Relaxed crystal structures

TiSe2 (P-3m1), relaxed in PBE:
{"group": "P-3m1", "cell": {"a": 3.541, "c": 6.729}, "sites": [["Ti", "1a", 0, 0, 0], ["Se", "2d", "1/3", "2/3", 0.2301]]}

ZrSe2 (P-3m1), relaxed in PBE:
{"group": "P-3m1", "cell": {"a": 3.798, "c": 6.891}, "sites": [["Zr", "1a", 0, 0, 0], ["Se", "2d", "1/3", "2/3", 0.2298]]}

HfSe2 (P-3m1), relaxed in PBE:
{"group": "P-3m1", "cell": {"a": 3.773, "c": 7.049}, "sites": [["Hf", "1a", 0, 0, 0], ["Se", "2d", "1/3", "2/3", 0.2235]]}

HfS2 (P-3m1), relaxed in PBE:
{"group": "P-3m1", "cell": {"a": 3.652, "c": 6.863}, "sites": [["Hf", "1a", 0, 0, 0], ["S", "2d", "1/3", "2/3", 0.2108]]}

ZrS2 (P-3m1), relaxed in PBE:
{"group": "P-3m1", "cell": {"a": 3.685, "c": 6.77}, "sites": [["Zr", "1a", 0, 0, 0], ["S", "2d", "1/3", "2/3", 0.2139]]}

HfSeS (P3m1), relaxed in PBE:
{"group": "P3m1", "cell": {"a": 3.711, "c": 6.992}, "sites": [["Hf", "1a", 0, 0, 0], ["S", "1b", "1/3", "2/3", 0.1989], ["Se", "1c", "2/3", "1/3", 0.7672]]}

Sr2S (P-3m1), relaxed in PBE:
{"group": "P-3m1", "cell": {"a": 4.244, "c": 7.173}, "sites": [["S", "1a", 0, 0, 0], ["Sr", "2d", "1/3", "2/3", 0.2474]]}

La2S (P-3m1), relaxed in PBE:
{"group": "P-3m1", "cell": {"a": 4.115, "c": 6.643}, "sites": [["S", "1a", 0, 0, 0], ["La", "2d", "1/3", "2/3", 0.2509]]}

CaI2 (P-3m1), relaxed in PBE:
{"group": "P-3m1", "cell": {"a": 4.544, "c": 7.855}, "sites": [["Ca", "1a", 0, 0, 0], ["I", "2d", "1/3", "2/3", 0.2244]]}
